Relaxed structures from a DFT study of the reaction SiHCl3(g) → SiCl3* + H* (dissociative adsorption) at neighbouring atoms of two dimers in one row (bare Si and bare Si) on clean Si(001)-2×1

They can include metastable forms and reference structures, such as a clean host or a free molecule. Learned potentials proposed many of the starting structures, and made any amorphous part.

A slab (Cl3H33Si113), relaxed in r2SCAN+rVV10 with the first 64 atoms held:
149
Lattice="15.3748 0 0 0 15.3748 0 0 0 25" pbc="T T F"
H 1.922 0.789 6
H 5.766 0.789 6
H 9.609 0.789 6
H 13.453 0.789 6
H 1.922 3.055 6
H 5.766 3.055 6
H 9.609 3.055 6
H 13.453 3.055 6
H 1.922 4.633 6
H 5.766 4.633 6
H 9.609 4.633 6
H 13.453 4.633 6
H 1.922 6.899 6
H 5.766 6.899 6
H 9.609 6.899 6
H 13.453 6.899 6
H 1.922 8.476 6
H 5.766 8.476 6
H 9.609 8.476 6
H 13.453 8.476 6
H 1.922 10.742 6
H 5.766 10.742 6
H 9.609 10.742 6
H 13.453 10.742 6
H 1.922 12.32 6
H 5.766 12.32 6
H 9.609 12.32 6
H 13.453 12.32 6
H 1.922 14.586 6
H 5.766 14.586 6
H 9.609 14.586 6
H 13.453 14.586 6
Si 1.922 1.922 6.968
Si 5.766 1.922 6.968
Si 9.609 1.922 6.968
Si 13.453 1.922 6.968
Si 1.922 5.766 6.968
Si 5.766 5.766 6.968
Si 9.609 5.766 6.968
Si 13.453 5.766 6.968
Si 1.922 9.609 6.968
Si 5.766 9.609 6.968
Si 9.609 9.609 6.968
Si 13.453 9.609 6.968
Si 1.922 13.453 6.968
Si 5.766 13.453 6.968
Si 9.609 13.453 6.968
Si 13.453 13.453 6.968
Si 0 1.922 8.327
Si 3.844 1.922 8.327
Si 7.687 1.922 8.327
Si 11.531 1.922 8.327
Si 0 5.766 8.327
Si 3.844 5.766 8.327
Si 7.687 5.766 8.327
Si 11.531 5.766 8.327
Si 0 9.609 8.327
Si 3.844 9.609 8.327
Si 7.687 9.609 8.327
Si 11.531 9.609 8.327
Si 0 13.453 8.327
Si 3.844 13.453 8.327
Si 7.687 13.453 8.327
Si 11.531 13.453 8.327
Si 3.864 0.001 9.687
Si 7.628 -0.001 9.687
Si 11.543 0.002 9.688
Si 15.315 0.002 9.679
Si 3.9 3.84 9.676
Si 7.669 3.842 9.683
Si 11.59 3.843 9.686
Si 15.354 3.843 9.686
Si 3.862 7.687 9.683
Si 7.641 7.69 9.688
Si 11.556 7.689 9.683
Si 15.317 7.686 9.679
Si 3.903 11.532 9.678
Si 7.667 11.53 9.685
Si 11.584 11.529 9.686
Si 15.357 11.532 9.684
Si 1.893 0.001 10.94
Si 1.95 3.843 10.94
Si 9.634 3.844 10.948
Si 1.894 7.686 10.939
Si 1.95 11.534 10.939
Si 9.579 0 10.957
Si 9.6 7.706 10.954
Si 9.63 11.529 10.952
Si 13.429 0.008 11.132
Si 5.785 3.83 11.127
Si 13.478 3.843 11.145
Si 5.744 7.689 11.132
Si 13.435 7.68 11.137
Si 5.785 11.537 11.135
Si 13.477 11.53 11.137
Si 5.741 15.371 11.147
Si 1.922 1.922 12.267
Si 9.606 1.927 12.287
Si 1.922 5.764 12.266
Si 9.646 5.775 12.254
Si 1.923 9.611 12.262
Si 9.608 9.619 12.291
Si 9.574 13.447 12.272
Si 1.924 13.455 12.267
Si 5.74 5.754 12.518
Si 5.75 9.611 12.536
Si 13.473 9.605 12.538
Si 13.472 13.46 12.53
Si 5.764 1.921 12.555
Si 13.453 1.92 12.555
Si 13.455 5.763 12.554
Si 5.771 13.452 12.557
Si 7.784 5.775 13.721
Si 0.109 1.815 13.805
Si 7.785 1.807 13.827
Si 3.735 2.029 13.805
Si 11.427 2.03 13.817
Si 3.734 5.654 13.801
Si 11.421 5.681 13.795
Si 0.11 5.872 13.804
Si 0.116 9.495 13.802
Si 7.78 9.628 13.768
Si 11.448 9.613 13.783
Si 3.732 9.716 13.795
Si 3.74 13.344 13.802
Si 11.439 13.422 13.76
Si 7.803 13.507 13.804
Si 0.112 13.562 13.804
Si 10.498 0.026 14.544
Si 0.996 3.844 14.538
Si 2.86 7.685 14.536
Si 0.992 11.529 14.534
Si 2.854 15.372 14.538
Si 8.717 3.809 14.56
Si 8.448 7.683 14.921
Si 10.836 7.658 14.912
Si 10.763 11.528 14.954
Si 8.364 11.551 14.996
Si 8.283 15.346 15.247
Si 0.629 0.001 15.265
Si 3.22 3.844 15.267
Si 10.939 3.856 15.254
Si 0.635 7.683 15.269
Si 3.216 11.527 15.259
H 7.848 11.538 16.394
Si 7.521 7.547 17.042
Cl 5.512 7.999 16.957
Cl 7.695 5.651 17.804
Cl 8.39 8.85 18.354

A slab (Cl3H33Si113), relaxed in r2SCAN+rVV10 with the first 64 atoms held:
149
Lattice="15.3748 0 0 0 15.3748 0 0 0 25" pbc="T T F"
H 1.922 0.789 6
H 5.766 0.789 6
H 9.609 0.789 6
H 13.453 0.789 6
H 1.922 3.055 6
H 5.766 3.055 6
H 9.609 3.055 6
H 13.453 3.055 6
H 1.922 4.633 6
H 5.766 4.633 6
H 9.609 4.633 6
H 13.453 4.633 6
H 1.922 6.899 6
H 5.766 6.899 6
H 9.609 6.899 6
H 13.453 6.899 6
H 1.922 8.476 6
H 5.766 8.476 6
H 9.609 8.476 6
H 13.453 8.476 6
H 1.922 10.742 6
H 5.766 10.742 6
H 9.609 10.742 6
H 13.453 10.742 6
H 1.922 12.32 6
H 5.766 12.32 6
H 9.609 12.32 6
H 13.453 12.32 6
H 1.922 14.586 6
H 5.766 14.586 6
H 9.609 14.586 6
H 13.453 14.586 6
Si 1.922 1.922 6.968
Si 5.766 1.922 6.968
Si 9.609 1.922 6.968
Si 13.453 1.922 6.968
Si 1.922 5.766 6.968
Si 5.766 5.766 6.968
Si 9.609 5.766 6.968
Si 13.453 5.766 6.968
Si 1.922 9.609 6.968
Si 5.766 9.609 6.968
Si 9.609 9.609 6.968
Si 13.453 9.609 6.968
Si 1.922 13.453 6.968
Si 5.766 13.453 6.968
Si 9.609 13.453 6.968
Si 13.453 13.453 6.968
Si 0 1.922 8.327
Si 3.844 1.922 8.327
Si 7.687 1.922 8.327
Si 11.531 1.922 8.327
Si 0 5.766 8.327
Si 3.844 5.766 8.327
Si 7.687 5.766 8.327
Si 11.531 5.766 8.327
Si 0 9.609 8.327
Si 3.844 9.609 8.327
Si 7.687 9.609 8.327
Si 11.531 9.609 8.327
Si 0 13.453 8.327
Si 3.844 13.453 8.327
Si 7.687 13.453 8.327
Si 11.531 13.453 8.327
Si 3.86 0 9.685
Si 7.624 0 9.683
Si 11.547 0.001 9.685
Si 15.309 0 9.682
Si 3.909 3.843 9.682
Si 7.671 3.844 9.685
Si 11.595 3.844 9.682
Si 15.36 3.844 9.685
Si 3.86 7.687 9.685
Si 7.624 7.688 9.683
Si 11.547 7.686 9.684
Si 15.31 7.687 9.682
Si 3.908 11.531 9.682
Si 7.672 11.531 9.685
Si 11.596 11.531 9.681
Si 15.36 11.531 9.686
Si 1.889 0.001 10.939
Si 9.579 0 10.942
Si 1.955 3.844 10.94
Si 9.64 3.844 10.941
Si 1.89 7.688 10.939
Si 9.579 7.687 10.942
Si 1.955 11.532 10.942
Si 9.642 11.531 10.938
Si 5.737 0 11.143
Si 13.423 0 11.141
Si 5.795 3.844 11.143
Si 13.482 3.844 11.141
Si 5.737 7.688 11.143
Si 13.423 7.687 11.141
Si 5.794 11.531 11.141
Si 13.482 11.531 11.141
Si 1.923 1.922 12.267
Si 9.611 1.923 12.268
Si 1.922 5.766 12.267
Si 9.612 5.764 12.27
Si 1.921 9.608 12.268
Si 9.614 9.609 12.264
Si 1.921 13.455 12.268
Si 9.613 13.453 12.265
Si 13.453 5.765 12.549
Si 13.447 9.608 12.549
Si 13.447 13.453 12.548
Si 5.767 1.922 12.552
Si 13.453 1.922 12.55
Si 5.767 5.766 12.551
Si 5.766 9.611 12.551
Si 5.766 13.452 12.55
Si 0.107 1.813 13.803
Si 7.796 1.813 13.805
Si 3.738 2.03 13.804
Si 11.425 2.029 13.803
Si 3.738 5.66 13.803
Si 11.427 5.659 13.805
Si 0.107 5.871 13.803
Si 7.795 5.872 13.805
Si 0.1 9.495 13.799
Si 7.803 9.506 13.786
Si 3.738 9.716 13.805
Si 11.422 9.727 13.806
Si 3.737 13.35 13.804
Si 11.422 13.334 13.807
Si 0.101 13.563 13.797
Si 7.802 13.556 13.788
Si 2.853 0.002 14.541
Si 0.992 3.842 14.536
Si 8.681 3.843 14.54
Si 2.852 7.688 14.537
Si 10.547 7.693 14.53
Si 0.975 11.529 14.523
Si 10.547 15.369 14.529
Si 8.655 11.53 14.598
Si 8.325 7.695 15.248
Si 3.192 11.533 15.247
Si 8.326 15.366 15.25
Si 3.216 3.845 15.263
Si 10.905 3.843 15.263
Si 0.628 7.686 15.263
Si 10.921 11.53 15.298
Si 0.627 15.373 15.263
H 7.786 11.522 16.374
Cl 5.843 9.849 17.634
Si 6.987 11.512 17.652
Cl 5.858 13.185 17.668
Cl 8.295 11.489 19.184

A slab (Cl3H33Si113), relaxed in r2SCAN+rVV10 with the first 64 atoms held:
149
Lattice="15.3748 0 0 0 15.3748 0 0 0 25" pbc="T T F"
H 1.922 0.789 6
H 5.766 0.789 6
H 9.609 0.789 6
H 13.453 0.789 6
H 1.922 3.055 6
H 5.766 3.055 6
H 9.609 3.055 6
H 13.453 3.055 6
H 1.922 4.633 6
H 5.766 4.633 6
H 9.609 4.633 6
H 13.453 4.633 6
H 1.922 6.899 6
H 5.766 6.899 6
H 9.609 6.899 6
H 13.453 6.899 6
H 1.922 8.476 6
H 5.766 8.476 6
H 9.609 8.476 6
H 13.453 8.476 6
H 1.922 10.742 6
H 5.766 10.742 6
H 9.609 10.742 6
H 13.453 10.742 6
H 1.922 12.32 6
H 5.766 12.32 6
H 9.609 12.32 6
H 13.453 12.32 6
H 1.922 14.586 6
H 5.766 14.586 6
H 9.609 14.586 6
H 13.453 14.586 6
Si 1.922 1.922 6.968
Si 5.766 1.922 6.968
Si 9.609 1.922 6.968
Si 13.453 1.922 6.968
Si 1.922 5.766 6.968
Si 5.766 5.766 6.968
Si 9.609 5.766 6.968
Si 13.453 5.766 6.968
Si 1.922 9.609 6.968
Si 5.766 9.609 6.968
Si 9.609 9.609 6.968
Si 13.453 9.609 6.968
Si 1.922 13.453 6.968
Si 5.766 13.453 6.968
Si 9.609 13.453 6.968
Si 13.453 13.453 6.968
Si 0 1.922 8.327
Si 3.844 1.922 8.327
Si 7.687 1.922 8.327
Si 11.531 1.922 8.327
Si 0 5.766 8.327
Si 3.844 5.766 8.327
Si 7.687 5.766 8.327
Si 11.531 5.766 8.327
Si 0 9.609 8.327
Si 3.844 9.609 8.327
Si 7.687 9.609 8.327
Si 11.531 9.609 8.327
Si 0 13.453 8.327
Si 3.844 13.453 8.327
Si 7.687 13.453 8.327
Si 11.531 13.453 8.327
Si 3.86 0 9.686
Si 7.624 0 9.684
Si 11.546 0 9.684
Si 15.309 0 9.681
Si 3.909 3.844 9.683
Si 7.67 3.844 9.686
Si 11.595 3.844 9.681
Si 15.36 3.844 9.684
Si 3.861 7.687 9.686
Si 7.624 7.688 9.684
Si 11.546 7.687 9.683
Si 15.31 7.688 9.681
Si 3.908 11.531 9.682
Si 7.671 11.531 9.685
Si 11.596 11.531 9.68
Si 15.36 11.531 9.685
Si 1.89 0.001 10.939
Si 9.579 -0.001 10.944
Si 1.954 3.844 10.941
Si 9.64 3.843 10.939
Si 1.89 7.687 10.939
Si 9.58 7.686 10.942
Si 1.955 11.531 10.942
Si 9.642 11.531 10.938
Si 5.737 0.001 11.145
Si 13.422 -0.001 11.139
Si 5.794 3.844 11.146
Si 13.483 3.844 11.139
Si 5.737 7.687 11.145
Si 13.423 7.688 11.138
Si 5.793 11.531 11.142
Si 13.482 11.531 11.139
Si 1.921 1.922 12.268
Si 9.611 1.923 12.268
Si 1.921 5.766 12.268
Si 9.612 5.763 12.268
Si 1.921 9.608 12.268
Si 9.614 9.608 12.264
Si 1.92 13.455 12.268
Si 9.613 13.452 12.266
Si 13.453 1.921 12.546
Si 13.454 5.766 12.545
Si 13.448 9.61 12.546
Si 13.446 13.452 12.546
Si 5.765 1.923 12.557
Si 5.766 5.765 12.557
Si 5.765 9.61 12.553
Si 5.765 13.452 12.552
Si 0.103 1.812 13.801
Si 7.797 1.816 13.807
Si 3.733 2.031 13.808
Si 11.428 2.029 13.8
Si 3.733 5.661 13.808
Si 11.43 5.658 13.799
Si 0.103 5.876 13.801
Si 7.799 5.87 13.807
Si 0.1 9.497 13.797
Si 7.804 9.504 13.786
Si 3.736 9.717 13.808
Si 11.424 9.728 13.805
Si 11.423 13.334 13.807
Si 3.735 13.351 13.806
Si 0.099 13.564 13.796
Si 7.802 13.554 13.789
Si 2.844 0.003 14.54
Si 0.978 3.843 14.536
Si 8.694 3.842 14.54
Si 2.844 7.69 14.54
Si 10.554 7.692 14.526
Si 0.973 11.531 14.525
Si 10.551 15.369 14.529
Si 8.654 11.529 14.602
Si 8.333 7.694 15.245
Si 8.329 15.367 15.245
Si 3.201 3.846 15.263
Si 10.918 3.844 15.263
Si 0.618 7.689 15.266
Si 3.191 11.535 15.251
Si 10.923 11.53 15.297
Si 0.618 15.373 15.264
H 7.776 11.515 16.357
Cl 5.828 9.812 17.572
Si 6.996 11.456 17.648
Cl 5.892 13.142 17.753
Cl 8.329 11.344 19.154

A slab (Cl3H33Si113), relaxed in r2SCAN+rVV10 with the first 64 atoms held:
149
Lattice="15.3748 0 0 0 15.3748 0 0 0 25" pbc="T T F"
H 1.922 0.789 6
H 5.766 0.789 6
H 9.609 0.789 6
H 13.453 0.789 6
H 1.922 3.055 6
H 5.766 3.055 6
H 9.609 3.055 6
H 13.453 3.055 6
H 1.922 4.633 6
H 5.766 4.633 6
H 9.609 4.633 6
H 13.453 4.633 6
H 1.922 6.899 6
H 5.766 6.899 6
H 9.609 6.899 6
H 13.453 6.899 6
H 1.922 8.476 6
H 5.766 8.476 6
H 9.609 8.476 6
H 13.453 8.476 6
H 1.922 10.742 6
H 5.766 10.742 6
H 9.609 10.742 6
H 13.453 10.742 6
H 1.922 12.32 6
H 5.766 12.32 6
H 9.609 12.32 6
H 13.453 12.32 6
H 1.922 14.586 6
H 5.766 14.586 6
H 9.609 14.586 6
H 13.453 14.586 6
Si 1.922 1.922 6.968
Si 5.766 1.922 6.968
Si 9.609 1.922 6.968
Si 13.453 1.922 6.968
Si 1.922 5.766 6.968
Si 5.766 5.766 6.968
Si 9.609 5.766 6.968
Si 13.453 5.766 6.968
Si 1.922 9.609 6.968
Si 5.766 9.609 6.968
Si 9.609 9.609 6.968
Si 13.453 9.609 6.968
Si 1.922 13.453 6.968
Si 5.766 13.453 6.968
Si 9.609 13.453 6.968
Si 13.453 13.453 6.968
Si 0 1.922 8.327
Si 3.844 1.922 8.327
Si 7.687 1.922 8.327
Si 11.531 1.922 8.327
Si 0 5.766 8.327
Si 3.844 5.766 8.327
Si 7.687 5.766 8.327
Si 11.531 5.766 8.327
Si 0 9.609 8.327
Si 3.844 9.609 8.327
Si 7.687 9.609 8.327
Si 11.531 9.609 8.327
Si 0 13.453 8.327
Si 3.844 13.453 8.327
Si 7.687 13.453 8.327
Si 11.531 13.453 8.327
Si 3.859 0 9.685
Si 7.626 -0.001 9.683
Si 11.547 0.001 9.686
Si 15.309 0 9.684
Si 3.907 3.844 9.681
Si 7.671 3.844 9.684
Si 11.593 3.844 9.684
Si 15.356 3.844 9.687
Si 3.86 7.687 9.684
Si 7.626 7.688 9.682
Si 11.55 7.686 9.684
Si 15.309 7.688 9.683
Si 3.908 11.531 9.68
Si 7.673 11.531 9.684
Si 11.598 11.531 9.68
Si 15.359 11.531 9.686
Si 1.89 0 10.942
Si 9.58 -0.001 10.944
Si 1.953 3.845 10.939
Si 9.638 3.842 10.944
Si 1.89 7.688 10.939
Si 9.583 7.685 10.94
Si 1.955 11.531 10.94
Si 9.644 11.53 10.936
Si 5.737 -0.001 11.139
Si 13.423 0.001 11.145
Si 5.794 3.843 11.139
Si 13.479 3.844 11.145
Si 5.737 7.688 11.138
Si 13.424 7.689 11.145
Si 5.794 11.53 11.138
Si 13.482 11.532 11.143
Si 1.922 1.924 12.266
Si 9.605 1.921 12.272
Si 1.919 5.767 12.266
Si 9.605 5.766 12.269
Si 1.922 9.609 12.268
Si 9.613 9.606 12.259
Si 9.61 13.449 12.263
Si 1.925 13.451 12.269
Si 5.764 1.92 12.546
Si 5.763 5.766 12.543
Si 5.767 9.61 12.546
Si 5.767 13.45 12.545
Si 13.448 1.924 12.557
Si 13.45 5.766 12.555
Si 13.448 9.611 12.555
Si 13.448 13.453 12.552
Si 0.107 1.82 13.804
Si 7.786 1.808 13.804
Si 3.74 2.029 13.8
Si 11.417 2.029 13.811
Si 3.738 5.661 13.798
Si 11.418 5.666 13.806
Si 0.107 5.871 13.806
Si 7.785 5.872 13.799
Si 0.106 9.5 13.805
Si 7.808 9.509 13.774
Si 3.741 9.717 13.802
Si 11.418 9.732 13.809
Si 3.743 13.346 13.803
Si 11.418 13.345 13.804
Si 7.803 13.547 13.781
Si 0.106 13.555 13.802
Si 2.856 0.001 14.534
Si 1.003 3.844 14.536
Si 8.659 3.84 14.539
Si 2.853 7.689 14.534
Si 10.533 7.7 14.528
Si 0.993 11.529 14.54
Si 10.525 15.371 14.531
Si 8.623 11.527 14.64
Si 8.304 7.696 15.245
Si 0.632 0 15.252
Si 3.227 3.845 15.261
Si 10.88 3.849 15.257
Si 0.63 7.686 15.266
Si 3.219 11.53 15.261
Si 10.916 11.542 15.291
Si 8.302 15.358 15.251
Cl 7.353 11.513 16.984
H 9.549 9.685 17.448
Si 8.633 10.479 18.268
Cl 7.465 9.307 19.425
Cl 9.614 11.842 19.387
